Relaxed structures from a DFT study of these cases:
- interstitial F in Ni2Al3 (P-3m1)
- off-center F on Al's site in Ni2Al3 (P-3m1)
- off-center F on Ni's site in Ni2Al3 (P-3m1)

They can include metastable forms and reference structures, such as a clean host or a free molecule. Learned potentials proposed many of the starting structures, and made any amorphous part.

A periodic cell (Al108FNi72), relaxed in r2SCAN:
181
Lattice="0 0 14.5981 0 13.878 4.866 -12.0187 6.939 -4.866" pbc="T T T"
Al -7.991 4.615 -3.162
Al -9.944 8.12 -3.161
Al -9.961 5.751 -1.717
Ni -2.003 1.156 -0.709
Ni -4.007 4.629 -0.715
Ni -9.902 8.141 -0.674
Ni -6.001 8.099 -0.71
Ni -8.007 11.566 -0.71
Ni -10.015 15.032 -0.713
Al -6.01 3.469 -0.001
Al -7.99 6.933 0.016
Al -10.012 10.415 0.001
Al -5.998 10.414 0.008
Al -8.012 13.878 -0.001
Al -10.015 17.346 0
Ni -10.018 5.788 0.691
Ni -6 5.782 0.715
Ni -7.983 9.267 0.734
Ni -10.013 12.722 0.713
Al -8.012 4.625 1.71
Al -4.004 4.628 1.71
Al 0 4.632 1.707
Al -10.018 8.097 1.711
Al -5.998 8.099 1.716
Al -2.001 8.095 1.712
Al -8.007 11.568 1.715
Al -4.004 11.567 1.71
Al -10.014 15.033 1.71
Al -6.01 15.034 1.711
F 0 0.22 2.957
Al 0 2.321 3.139
Al -10.015 5.782 3.147
Al -6.011 5.783 3.155
Al -2.002 5.78 3.155
Al -8.008 9.253 3.158
Al -4.002 9.253 3.155
Al -10.017 12.719 3.154
Al -6.01 12.722 3.153
Al -8.016 16.189 3.154
Ni -8.017 4.628 4.153
Ni -4.012 4.627 4.156
Ni 0 4.64 4.154
Ni -10.016 8.095 4.152
Ni -6.008 8.094 4.157
Ni -2.003 8.093 4.153
Ni -8.014 11.565 4.157
Ni -4.007 11.564 4.151
Ni 0 11.568 4.162
Ni -10.016 15.03 4.155
Ni -6.016 15.034 4.151
Ni -7.994 18.492 4.156
Al -6.021 3.475 4.874
Al -2.007 3.476 4.867
Al -8.014 6.94 4.865
Al -4.006 6.939 4.865
Al 0 6.939 4.869
Al -10.016 10.407 4.865
Al -6.011 10.407 4.86
Al -2.004 10.407 4.866
Al -8.014 13.876 4.865
Al -4.013 13.878 4.856
Al -10.01 17.341 4.876
Ni 0 2.306 5.557
Ni -10.017 5.784 5.575
Ni -6.012 5.787 5.577
Ni -2.006 5.783 5.579
Ni 0 9.243 5.573
Ni -8.013 9.252 5.578
Ni -4.007 9.25 5.576
Ni -10.014 12.718 5.577
Ni -6.013 12.721 5.576
Ni -2.016 12.719 5.58
Ni -8.012 16.186 5.579
Ni -4.026 16.2 5.565
Al -2.001 1.158 6.577
Al -8.015 4.628 6.576
Al -4.011 4.629 6.581
Al 0 4.624 6.574
Al -10.017 8.094 6.577
Al -6.008 8.095 6.577
Al -2.005 8.094 6.576
Al 0 11.532 6.585
Al -8.014 11.565 6.577
Al -4.028 11.554 6.57
Al -10.017 15.028 6.58
Al -6.014 15.032 6.575
Al -2.074 15.059 6.571
Al -4.011 2.314 8.024
Al 0 2.315 8.014
Al -10.016 5.783 8.022
Al -6.009 5.783 8.019
Al -2.002 5.78 8.02
Al -4.003 9.25 8.02
Al 0 9.232 8.025
Al -8.011 9.252 8.017
Al -10.016 12.722 8.02
Al -6.013 12.724 8.021
Al -2.058 12.69 8.015
Al -8.016 16.193 8.021
Al -4.037 16.205 8.026
Ni -2.002 1.156 9.018
Ni -8.011 4.625 9.017
Ni -4.005 4.626 9.023
Ni 0 4.624 9.02
Ni -10.016 8.095 9.024
Ni -6.003 8.095 9.017
Ni -2.003 8.091 9.021
Ni 0 11.492 9.041
Ni -8.011 11.568 9.018
Ni -4.025 11.553 9.022
Ni -10.016 15.035 9.023
Ni -6.018 15.038 9.022
Ni -2.117 15.08 9.058
Al 0 0.001 9.729
Al -6.008 3.468 9.726
Al -2.003 3.468 9.731
Al -8.005 6.939 9.722
Al -4.004 6.937 9.731
Al 0 6.933 9.737
Al -10.012 10.411 9.725
Al -6.009 10.408 9.731
Al -2.009 10.402 9.742
Al -8.017 13.879 9.733
Al -4.028 13.872 9.748
Al 0 13.873 9.71
Al -10.018 17.349 9.732
Ni -4.006 2.313 10.445
Ni 0 2.312 10.44
Ni -10.002 5.78 10.446
Ni -6.006 5.782 10.442
Ni -2.004 5.779 10.443
Ni -4.006 9.247 10.446
Ni -7.993 9.261 10.431
Ni -10.017 12.721 10.443
Ni -6.019 12.721 10.447
Ni -2.001 12.727 10.424
Ni -8.02 16.191 10.443
Ni 0 9.234 10.456
Ni -4.036 16.206 10.466
Al -2.002 1.155 11.443
Al -4.005 4.626 11.443
Al 0 4.626 11.441
Al -6.005 8.093 11.441
Al -2.002 8.089 11.446
Al -8.014 11.567 11.442
Al -4.006 11.564 11.442
Al 0 11.566 11.44
Al -10.017 15.034 11.444
Al -6.02 15.038 11.448
Al -4.007 2.313 12.883
Al 0 2.314 12.883
Al -6.006 5.785 12.887
Al -2.003 5.783 12.886
Al 0 9.25 12.889
Al -7.982 9.266 12.892
Al -4.002 9.254 12.887
Al -10.016 12.719 12.887
Al -6.007 12.722 12.887
Al -2.004 12.721 12.879
Al -8.016 16.192 12.887
Ni 0 4.631 13.881
Ni -2.002 8.096 13.889
Ni -4.002 11.567 13.885
Ni 0 11.567 13.884
Ni -6.011 15.033 13.889
Al 0 0.003 14.594
Al -2.007 3.472 14.591
Al -4.002 6.94 14.599
Al 0 6.94 14.595
Al -2 10.41 14.598
Al -4.005 13.879 14.597
Ni 0 2.335 15.298
Ni -2.002 5.782 15.309
Ni -3.999 9.252 15.309
Ni 0 9.253 15.312
Ni -6.007 12.726 15.309
Ni -2.001 12.723 15.307
Ni -8.012 16.189 15.308
Al 0 11.567 16.31
Al 0 9.253 17.754
Al -2.003 12.722 17.754

A periodic cell (Al108FNi72), relaxed in r2SCAN:
181
Lattice="0 0 14.5981 0 13.878 4.866 -12.0187 6.939 -4.866" pbc="T T T"
Al -8.019 4.636 -3.153
Al -9.921 8.088 -3.183
Al -10.028 5.797 -1.703
Al -11.712 9.428 -1.719
Ni -1.995 1.157 -0.717
Ni -8.016 4.63 -0.712
Ni -4.001 4.62 -0.707
Ni -9.988 8.111 -0.691
Ni -6.003 8.097 -0.708
Ni -12.014 11.57 -0.711
Ni -8.005 11.572 -0.707
Ni -10.016 15.036 -0.709
Al -6.015 3.474 -0.004
Al -1.988 3.464 0.014
Al -8.001 6.939 -0.002
Al -6.004 10.41 0.007
Al -8.013 13.883 0.001
Al -10.018 17.352 0.004
Al -11.998 6.928 0.147
Al -9.982 10.428 0.106
Ni -10 5.777 0.719
Ni -6.006 5.782 0.714
Ni -12.013 9.253 0.708
Ni -7.993 9.252 0.724
Ni -10.015 12.736 0.717
Al -8.007 4.622 1.712
Al -4.007 4.633 1.713
Al -0.004 4.661 1.682
Al -9.99 8.096 1.726
Al -6.003 8.092 1.715
Al -2.001 8.097 1.711
Al -8 11.574 1.717
Al -4.01 11.563 1.708
Al -10.021 15.044 1.714
Al -6.009 15.038 1.712
F -0.731 1.059 2.633
Al -6.021 12.717 3.149
Al -6.011 5.78 3.157
Al -2.007 5.786 3.154
Al -4.006 9.246 3.152
Al -12.01 9.256 3.153
Al -8.003 9.257 3.16
Al -10.017 12.724 3.154
Al -8.018 16.199 3.152
Ni -4.013 11.551 4.143
Ni -6.021 15.041 4.149
Ni -8.013 4.625 4.155
Ni -4.009 4.626 4.156
Ni -10.011 8.095 4.156
Ni -6.008 8.09 4.155
Ni -2.005 8.094 4.154
Ni -8.015 11.568 4.154
Ni -0.006 11.563 4.157
Ni -10.02 15.04 4.154
Al -4.041 13.859 4.766
Al -6.013 3.471 4.876
Al -2 3.469 4.87
Al -8.011 6.937 4.866
Al -4.006 6.935 4.867
Al -0.001 6.945 4.867
Al -10.015 10.41 4.863
Al -6.015 10.403 4.856
Al -2.009 10.4 4.869
Al -8.018 13.882 4.863
Al -10.021 17.351 4.857
Ni -6.01 5.781 5.58
Ni -2.001 5.781 5.575
Ni -4.011 9.246 5.574
Ni -12.017 9.253 5.566
Ni -8.011 9.252 5.578
Ni -0.003 9.257 5.58
Ni -10.015 12.726 5.574
Ni -6.021 12.718 5.572
Ni -2.033 12.707 5.574
Ni -8.014 16.192 5.574
Ni -4.017 16.194 5.577
Al -2.261 14.899 6.51
Al -8.014 4.626 6.578
Al -4.005 4.626 6.578
Al -0.01 4.635 6.581
Al -10.009 8.092 6.571
Al -6.007 8.092 6.577
Al -2.003 8.094 6.577
Al -12.017 11.578 6.565
Al -8.016 11.565 6.574
Al -4.048 11.554 6.563
Al -0.002 11.58 6.576
Al -10.016 15.041 6.575
Al -6.011 15.028 6.574
Al -12.015 18.479 6.587
Al -6.007 5.779 8.02
Al -2.008 5.783 8.02
Al -4 9.246 8.021
Al -12.014 9.267 7.983
Al -8.003 9.252 8.015
Al -0.008 9.263 8.022
Al -2.07 12.583 8.041
Al -10.011 12.734 8.014
Al -6.017 12.725 8.021
Al -8.013 16.192 8.021
Al -4.044 16.202 8.039
Al -10.015 19.656 8.023
Ni -2.004 1.156 9.029
Ni -8.013 4.625 9.021
Ni -4.008 4.625 9.021
Ni -0.001 4.629 9.018
Ni -10.009 8.099 9.003
Ni -6.002 8.092 9.018
Ni -2.003 8.092 9.021
Ni -4.03 11.534 9.029
Ni -12.014 11.589 8.991
Ni -8.001 11.573 9.015
Ni -0.014 11.58 9.025
Ni -10.014 15.038 9.02
Ni -6.021 15.037 9.025
Ni -2.106 14.999 9.144
Al 0 0 9.731
Al -6.011 3.47 9.739
Al -2.003 3.47 9.731
Al -8.005 6.937 9.71
Al -4.006 6.935 9.732
Al 0 6.94 9.725
Al -9.984 10.428 9.705
Al -6.012 10.401 9.737
Al -8.015 13.881 9.735
Al -4.038 13.852 9.746
Al -10.015 17.347 9.734
Al -2.009 10.393 9.767
Ni -11.931 9.32 10.342
Ni -4.006 2.315 10.445
Ni -10.023 5.794 10.445
Ni -6.009 5.78 10.444
Ni -2.004 5.783 10.441
Ni -4.011 9.241 10.449
Ni 0 9.248 10.446
Ni -7.991 9.253 10.436
Ni -10.015 12.732 10.438
Ni -6.021 12.713 10.448
Ni -8.015 16.192 10.447
Ni -10.016 19.659 10.442
Ni -2.003 12.716 10.452
Ni -4.014 16.191 10.46
Al -4.006 4.629 11.443
Al -6.012 8.087 11.445
Al -2.005 8.088 11.446
Al -8.015 11.568 11.444
Al -4.01 11.561 11.449
Al -10.018 15.035 11.446
Al -6.016 15.034 11.447
Al -12.015 18.503 11.445
Al -2.013 15.039 11.486
Al -4.003 2.325 12.884
Al -6.008 5.781 12.889
Al -2.005 5.78 12.885
Al -4.006 9.249 12.888
Al -0.001 9.247 12.891
Al -7.999 9.269 12.898
Al -10.015 12.715 12.889
Al -6.008 12.723 12.889
Al -2.003 12.712 12.89
Al -8.016 16.194 12.889
Al -4.018 16.195 12.895
Al -10.009 19.655 12.884
Ni -2.005 8.095 13.887
Ni -4.007 11.564 13.888
Ni 0.001 11.563 13.89
Ni -6.012 15.035 13.889
Al 0.001 0.002 14.53
Al -4.005 6.937 14.596
Al 0 6.948 14.59
Al -2.003 10.407 14.6
Al -4.006 13.879 14.599
Ni -2.003 5.785 15.306
Ni -4.003 9.25 15.31
Ni 0 9.254 15.313
Ni -6.009 12.726 15.309
Ni -2.002 12.718 15.308
Ni -8.016 16.196 15.311
Al -2.005 15.031 16.308
Al -2.005 12.709 17.746
Al -0.001 9.251 17.755

A periodic cell (Al107FNi72), relaxed in r2SCAN:
180
Lattice="0 0 14.5981 0 13.878 4.866 -12.0187 6.939 -4.866" pbc="T T T"
F -11.425 7.282 -3.844
Al -9.96 8.127 -3.11
Ni -1.989 1.161 -0.716
Ni -4.011 4.622 -0.713
Ni -10.015 8.096 -0.723
Ni -6.004 8.095 -0.709
Ni -8.01 11.57 -0.709
Ni -10.021 15.032 -0.713
Ni -12.008 18.514 -0.716
Al -12.014 6.942 -0.008
Al -8.01 6.938 0.002
Al -10.015 10.411 0.002
Al -6.003 10.412 0.016
Ni -10.014 5.781 0.718
Ni -6.007 5.782 0.712
Ni -8.014 9.251 0.713
Ni -10.014 12.724 0.712
Al -8.009 4.623 1.714
Al -4.002 4.628 1.711
Al -0.005 4.624 1.706
Al -10.017 8.094 1.708
Al -6.005 8.094 1.712
Al -2.002 8.097 1.711
Al -8.011 11.569 1.712
Al -3.984 11.578 1.716
Al -10.012 15.037 1.711
Al -6.008 15.034 1.711
Al -8.017 18.501 1.706
Al -4.017 2.322 3.16
Al -0.022 2.361 3.182
Al -10.014 5.781 3.15
Al -6.007 5.783 3.155
Al -2.005 5.785 3.155
Al -8.014 9.251 3.153
Al -4.005 9.258 3.152
Al -10.015 12.723 3.155
Al -6.003 12.72 3.152
Al -12.016 16.177 3.16
Al -8.011 16.188 3.155
Al -9.985 19.617 3.182
Ni -10.015 8.096 4.146
Ni -4.011 11.562 4.146
Ni -2.001 1.162 4.151
Ni -8.011 4.624 4.152
Ni -4.009 4.631 4.157
Ni -0.003 4.637 4.164
Ni -6.01 8.098 4.154
Ni -2 8.103 4.154
Ni -8.01 11.563 4.154
Ni -10.012 15.03 4.157
Ni -6.001 15.034 4.154
Ni -12.013 18.503 4.151
Ni -8.004 18.496 4.164
Al -2.007 3.477 4.88
Al -8.012 6.939 4.862
Al -4.005 6.946 4.865
Al -0.002 6.94 4.864
Al -10.016 10.409 4.862
Al -6.008 10.41 4.869
Al -1.996 10.422 4.853
Al -8.005 13.875 4.865
Al -3.99 13.877 4.853
Al -10.011 17.34 4.88
Al -6.009 17.346 4.864
Ni -4.006 2.313 5.579
Ni 0 2.315 5.584
Ni -6.01 5.784 5.578
Ni -2.005 5.79 5.579
Ni -0.003 9.234 5.583
Ni -8.013 9.252 5.577
Ni -4.002 9.261 5.575
Ni -10.015 12.721 5.578
Ni -6 12.721 5.575
Ni -1.999 12.724 5.584
Ni -8.007 16.185 5.579
Ni -4.023 16.197 5.583
Al -4.009 4.631 6.579
Al 0 4.631 6.58
Al -10.023 8.091 6.557
Al -6.006 8.095 6.576
Al -2.008 8.104 6.579
Al -0.023 11.529 6.574
Al -8.011 11.568 6.576
Al -3.989 11.575 6.571
Al -10.013 15.03 6.579
Al -6.005 15.026 6.579
Al -2.045 15.032 6.574
Al -4.006 2.313 8.019
Al -0.001 2.315 8.016
Al -6.016 5.785 8.02
Al -2.006 5.787 8.021
Al -8.007 9.255 8.017
Al -4.012 9.257 8.02
Al -10.016 12.715 8.02
Al -6.008 12.714 8.02
Al -1.995 12.726 8.015
Al -8.01 16.187 8.021
Ni -9.966 8.124 8.949
Ni -2.003 1.156 9.017
Ni -4.011 4.627 9.02
Ni -0.001 4.628 9.018
Ni -6.018 8.099 9.02
Ni -2.007 8.094 9.024
Ni -8.014 11.556 9.02
Ni -4.006 11.565 9.02
Ni -10.017 15.03 9.02
Ni -6.012 15.032 9.024
Al 0 0 9.722
Al -2.006 3.471 9.728
Al -8.015 6.93 9.737
Al -4.012 6.94 9.731
Al -0.001 6.938 9.736
Al -10.024 10.41 9.737
Al -6.015 10.405 9.739
Al -2.003 10.409 9.728
Al -8.015 13.872 9.731
Al -4.006 13.878 9.728
Al -10.016 17.344 9.728
Al -6.011 17.347 9.736
Ni -4.006 2.313 10.442
Ni -0.003 2.314 10.43
Ni -6.013 5.778 10.442
Ni -2.006 5.784 10.443
Ni -4.009 9.253 10.443
Ni 0 9.252 10.445
Ni -10.022 12.721 10.442
Ni -6.01 12.719 10.443
Ni -1.999 12.724 10.437
Ni -8.013 16.188 10.443
Ni -10.016 19.658 10.43
Ni -8.031 9.241 10.452
Al -2.001 1.156 11.439
Al -4.008 4.624 11.443
Al -0.003 4.618 11.44
Al -6.011 8.09 11.441
Al -2.006 8.096 11.444
Al -8.019 11.566 11.441
Al -4.004 11.566 11.442
Al -0.001 11.566 11.441
Al -10.018 15.034 11.443
Al -6.01 15.031 11.444
Al -2.003 15.033 11.441
Al -8.021 18.506 11.44
Al -3.996 2.307 12.888
Al -0.006 2.292 12.872
Al -6.011 5.781 12.885
Al -2.005 5.781 12.885
Al -7.975 9.274 12.903
Al -4.009 9.253 12.886
Al 0 9.253 12.885
Al -10.018 12.721 12.885
Al -6.01 12.719 12.886
Al -2.003 12.722 12.884
Al -8.015 16.19 12.885
Al -10.036 19.666 12.872
Ni -0.004 4.628 13.877
Ni -2.002 8.095 13.886
Ni -4.004 11.566 13.887
Ni 0 11.565 13.883
Ni -6.009 15.035 13.886
Ni -8.013 18.5 13.877
Al -2.014 3.47 14.586
Al -4.002 6.937 14.598
Al -0.002 6.937 14.598
Al -2.002 10.409 14.594
Al -8.012 13.883 14.598
Al -4.005 13.879 14.594
Al -10.021 17.338 14.586
Al -6.012 17.347 14.598
Ni -0.05 2.34 15.303
Ni -2 5.781 15.308
Ni -4.003 9.253 15.309
Ni 0 9.252 15.308
Ni -6.007 12.724 15.309
Ni -2 12.724 15.307
Ni -8.012 16.195 15.308
Ni -10.017 19.603 15.303
Al 0 11.567 16.305
Al 0 9.264 17.754
Al -1.946 12.754 17.774

A periodic cell (Al107FNi72), relaxed in r2SCAN:
180
Lattice="0 0 14.5981 0 13.878 4.866 -12.0187 6.939 -4.866" pbc="T T T"
Al -8.008 4.627 -3.157
Al -9.889 8.022 -3.149
F -11.321 8.849 -2.479
Ni -4.011 4.629 -0.713
Ni -6.003 8.097 -0.708
Ni -12.015 11.625 -0.7
Ni -8.013 11.565 -0.709
Ni -10.016 15.034 -0.711
Ni -9.948 8.057 -0.639
Al -2.025 3.482 -0.001
Al -7.998 6.931 0.019
Al -10.039 10.409 -0.021
Al -6.009 10.41 0.006
Al -8.013 13.877 -0.002
Al -10.016 17.35 0.007
Ni -6.003 5.779 0.714
Ni -12.012 9.248 0.702
Ni -8.015 9.26 0.721
Ni -10.011 12.726 0.717
Al -8.013 4.626 1.713
Al -4.011 4.629 1.714
Al -0.026 4.645 1.732
Al -10.023 8.1 1.732
Al -6.009 8.096 1.713
Al -2.002 8.098 1.711
Al -8.018 11.567 1.712
Al -4.008 11.566 1.71
Al -10.015 15.036 1.712
Al -6.01 15.034 1.71
Al -6.008 5.782 3.157
Al -2.003 5.789 3.156
Al -8.011 9.253 3.158
Al -4.004 9.251 3.155
Al -10.02 12.72 3.154
Al -6.013 12.722 3.154
Al -8.016 16.192 3.154
Al -9.999 19.628 3.169
Ni -4.001 4.623 4.155
Ni -10.017 8.096 4.162
Ni -6.006 8.096 4.154
Ni -2.003 8.099 4.156
Ni -8.014 11.565 4.157
Ni -4.009 11.565 4.154
Ni -0.001 11.556 4.151
Ni -10.017 15.035 4.154
Ni -6.014 15.033 4.152
Ni -2.009 15.035 4.161
Ni -8.011 18.498 4.158
Al -0.013 0.02 4.846
Al -1.957 3.443 4.754
Al -6.006 3.468 4.869
Al -8.011 6.938 4.863
Al -4.003 6.936 4.869
Al -0.001 6.947 4.879
Al -10.016 10.408 4.867
Al -6.009 10.409 4.87
Al -2.005 10.412 4.87
Al -8.014 13.878 4.866
Al -4.011 13.878 4.865
Al -10.017 17.346 4.872
Al -6.013 17.347 4.865
Ni -4 2.32 5.578
Ni -10.014 5.78 5.577
Ni -6.007 5.781 5.578
Ni -2.006 5.774 5.578
Ni -8.01 9.252 5.577
Ni -4.006 9.254 5.577
Ni -0.001 9.257 5.578
Ni -10.017 12.722 5.577
Ni -6.011 12.72 5.577
Ni -1.995 12.732 5.578
Ni -8.014 16.189 5.579
Ni -4.019 16.195 5.574
Ni -10.024 19.658 5.587
Al -1.997 1.167 6.57
Al -8.007 4.625 6.576
Al -3.988 4.615 6.571
Al -0.006 4.615 6.57
Al -10.009 8.092 6.579
Al -6.006 8.091 6.576
Al -2.004 8.094 6.577
Al -8.013 11.567 6.578
Al -4.001 11.571 6.578
Al -0.002 11.573 6.577
Al -10.018 15.036 6.576
Al -6.011 15.033 6.577
Al -2.033 15.047 6.598
Al -4.005 2.311 8.019
Al -0.002 2.314 8.013
Al -5.995 5.774 8.016
Al -2.001 5.782 8.019
Al -8.001 9.252 8.018
Al -4.005 9.257 8.02
Al 0 9.255 8.02
Al -10.017 12.733 8.018
Al -6.007 12.721 8.02
Al -1.999 12.735 8.021
Al -8.011 16.189 8.022
Al -4.012 16.188 8.022
Al -10.016 19.659 8.024
Ni -2.002 1.158 9.019
Ni -4.003 4.624 9.02
Ni -0.001 4.624 9.019
Ni -10.009 8.092 9.023
Ni -6.005 8.098 9.02
Ni -2.003 8.097 9.019
Ni -8.005 11.57 9.017
Ni -4.006 11.566 9.021
Ni 0 11.565 9.023
Ni -10.017 15.037 9.02
Ni -6.012 15.033 9.022
Ni -2.054 15.001 9.032
Ni -8.011 18.501 9.02
Al 0 0.001 9.733
Al -6.009 3.468 9.73
Al -2.003 3.469 9.732
Al -7.994 6.928 9.682
Al -4.005 6.939 9.73
Al -0.001 6.939 9.728
Al -10.004 10.416 9.65
Al -6.011 10.407 9.74
Al -2.002 10.41 9.73
Al -8.017 13.877 9.736
Al -4.014 13.876 9.745
Al -10.016 17.348 9.736
Ni -4.008 2.314 10.442
Ni -0.002 2.314 10.438
Ni -10.02 5.797 10.448
Ni -6.005 5.78 10.442
Ni -2.004 5.784 10.442
Ni -8.028 9.248 10.448
Ni -4.005 9.251 10.442
Ni 0 9.251 10.445
Ni -10.02 12.709 10.444
Ni -6.014 12.72 10.444
Ni -2.005 12.715 10.449
Ni -8.014 16.19 10.443
Al -4.005 4.626 11.443
Al -0.002 4.635 11.442
Al -6.008 8.091 11.441
Al -2.003 8.096 11.442
Al -8.02 11.563 11.443
Al -4.007 11.564 11.444
Al -0.005 11.569 11.444
Al -10.018 15.027 11.444
Al -6.008 15.036 11.443
Al -0.002 2.314 12.853
Al -6.011 5.783 12.887
Al -2.004 5.785 12.886
Al -7.975 9.254 12.901
Al -4.009 9.254 12.886
Al -0.002 9.255 12.886
Al -10.025 12.712 12.887
Al -6.012 12.72 12.886
Al -2.004 12.726 12.886
Al -8.016 16.187 12.886
Al -10.01 19.65 12.884
Ni -0.003 4.631 13.893
Ni -2.005 8.1 13.884
Ni -4.007 11.566 13.886
Ni -0.001 11.566 13.889
Ni -6.011 15.034 13.885
Ni -8.012 18.498 13.886
Al -4.007 6.942 14.597
Al -0.002 6.943 14.597
Al -2.004 10.41 14.598
Al -4.007 13.879 14.594
Ni -0.058 2.346 15.189
Ni -2.013 5.792 15.306
Ni -4.005 9.254 15.311
Ni 0 9.254 15.309
Ni -6.008 12.722 15.311
Ni -2.004 12.722 15.309
Ni -8.011 16.19 15.308
Al -0.002 11.565 16.31
Al -2.011 15.032 16.308
Al 0.001 9.25 17.752
Al -2.014 12.716 17.751
Al -4.008 16.191 17.752
Al -0.001 13.864 19.382

A periodic cell (Al108FNi71), relaxed in r2SCAN:
180
Lattice="0 0 14.5981 0 13.878 4.866 -12.0187 6.939 -4.866" pbc="T T T"
Al -8.023 4.638 -3.158
Al -9.916 8.038 -3.152
F -11.582 9 -3.191
Ni -8.014 4.629 -0.714
Ni -4.009 4.628 -0.716
Ni -9.996 8.084 -0.676
Ni -6.012 8.095 -0.714
Ni -8.009 11.566 -0.714
Ni -10.015 15.037 -0.713
Al -6.006 3.47 -0.003
Al -8.006 6.935 0.011
Al -10.007 10.406 0.015
Al -6.008 10.407 0.001
Al -8.012 13.881 0.009
Al -10.018 17.356 0.006
Ni -3.987 2.318 0.709
Ni -6.01 5.783 0.71
Ni -8.005 9.252 0.721
Ni -10.019 12.719 0.711
Ni -12.016 9.251 0.795
Al -4.011 4.629 1.7
Al -0.004 4.855 1.72
Al -10.009 8.092 1.734
Al -6.004 8.095 1.712
Al -1.993 8.085 1.704
Al -12.017 11.569 1.714
Al -8.014 11.562 1.711
Al -4.017 11.558 1.704
Al -10.019 15.035 1.71
Al -6.015 15.033 1.707
Al -12.013 18.513 1.697
Al -6.021 12.717 3.148
Al -8.017 16.197 3.15
Al -4.034 2.349 3.168
Al -6.01 5.783 3.154
Al -2.048 5.789 3.168
Al -4 9.244 3.151
Al -8.008 9.254 3.158
Al -10.017 12.721 3.155
Al -10.027 19.66 3.165
Al -0.031 2.331 3.362
Ni -1.996 1.166 4.124
Ni -0.004 4.615 4.124
Ni -0.003 11.545 4.141
Ni -4.011 11.554 4.147
Ni -6.021 15.037 4.146
Ni -8.012 4.625 4.154
Ni -4.013 4.63 4.156
Ni -10.011 8.093 4.163
Ni -6.008 8.095 4.154
Ni -2.003 8.099 4.155
Ni -8.014 11.566 4.154
Ni -10.017 15.035 4.152
Ni -2.022 15.021 4.167
Al -4.037 13.862 4.807
Al -2.017 3.477 4.899
Al -8.009 6.937 4.867
Al -4.008 6.944 4.877
Al 0 6.937 4.853
Al -10.017 10.408 4.873
Al -6.01 10.406 4.867
Al -2.003 10.413 4.873
Al -8.017 13.879 4.866
Al -10.013 17.347 4.867
Al -12.012 20.811 4.881
Ni -10.013 5.78 5.573
Ni -6.006 5.781 5.579
Ni -2 5.784 5.579
Ni 0 9.249 5.573
Ni -8.009 9.251 5.573
Ni -4.003 9.258 5.576
Ni -10.018 12.723 5.575
Ni -6.017 12.718 5.57
Ni -1.987 12.743 5.57
Ni -8.007 16.191 5.574
Ni -10.012 19.654 5.587
Al -4.008 4.627 6.581
Al -10.026 8.101 6.578
Al -5.998 8.091 6.573
Al -2 8.096 6.577
Al -8.016 11.564 6.574
Al -4.002 11.58 6.57
Al -2.204 14.924 6.586
Al -10.015 15.048 6.57
Al -5.996 15.031 6.57
Al -12.017 18.507 6.577
Al -8.009 18.499 6.578
Al -4.005 2.313 8.023
Al -6.003 5.779 8.019
Al -2.002 5.781 8.023
Al -7.981 9.245 8.003
Al -4.003 9.26 8.018
Al 0 9.255 8.017
Al -6.006 12.723 8.014
Al -1.985 12.687 8.031
Al -10.009 12.75 8.007
Al -8.003 16.189 8.017
Al -10.015 19.656 8.024
Al -0.003 2.315 8.055
Al -12.015 9.25 8.099
Ni -4.005 4.626 9.021
Ni 0 4.631 9.029
Ni -9.963 8.065 8.982
Ni -6.002 8.1 9.019
Ni -2.004 8.095 9.019
Ni -12.016 11.588 9.033
Ni -7.997 11.578 9.007
Ni -4.008 11.564 9.019
Ni 0.001 11.562 9.018
Ni -10.008 15.044 9.013
Ni -6.012 15.033 9.021
Al -10.01 10.411 9.568
Al 0 0.001 9.739
Al -2.002 3.469 9.743
Al -7.986 6.924 9.699
Al -4.004 6.94 9.734
Al -0.001 6.942 9.734
Al -6.018 10.406 9.738
Al -2.005 10.406 9.742
Al -8.016 13.875 9.739
Al -4.004 13.879 9.719
Al -10.014 17.349 9.733
Al -6.015 17.346 9.743
Ni -4.006 2.312 10.443
Ni -10.039 5.822 10.435
Ni -6.003 5.779 10.441
Ni -2.002 5.783 10.443
Ni -8.058 9.253 10.435
Ni -4.011 9.253 10.442
Ni -0.001 9.257 10.441
Ni -10.026 12.697 10.436
Ni -6.006 12.723 10.439
Ni -2.003 12.725 10.443
Ni -8.016 16.186 10.442
Ni -4.006 16.188 10.445
Ni -0.001 2.314 10.464
Al -4.004 4.625 11.444
Al -6.026 8.099 11.44
Al -2.005 8.101 11.439
Al -8.017 11.555 11.429
Al -4.008 11.568 11.442
Al -10.026 15.023 11.436
Al -6.009 15.032 11.443
Al -2.006 15.031 11.447
Al -8.003 18.496 11.439
Al -1.99 1.163 11.457
Al 0 4.612 11.457
Al -6.012 5.784 12.883
Al -2.008 5.793 12.879
Al -8.018 9.262 12.897
Al -4.014 9.253 12.882
Al -0.002 9.264 12.88
Al -9.977 12.723 12.897
Al -6.012 12.72 12.883
Al -2.004 12.722 12.887
Al -8.018 16.184 12.884
Al -9.994 19.637 12.869
Ni -2.011 8.104 13.878
Ni -4.007 11.565 13.884
Ni -0.002 11.565 13.886
Ni -6.01 15.035 13.885
Ni -2.008 15.032 13.895
Ni -8.012 18.495 13.885
Al -1.982 3.457 14.512
Al -0.001 6.973 14.539
Al -4.005 6.936 14.596
Al -2.006 10.412 14.599
Al -4.009 13.877 14.6
Al -6.009 17.346 14.6
Ni -1.997 5.763 15.307
Ni -4.004 9.247 15.306
Ni -0.001 9.26 15.302
Ni -6.014 12.72 15.307
Ni -2.006 12.723 15.307
Ni -8.016 16.194 15.308
Al -0.001 11.568 16.306
Al 0 9.248 17.746
Al -2.025 12.701 17.739
Al -4.018 16.19 17.745
Al 0 13.872 19.3
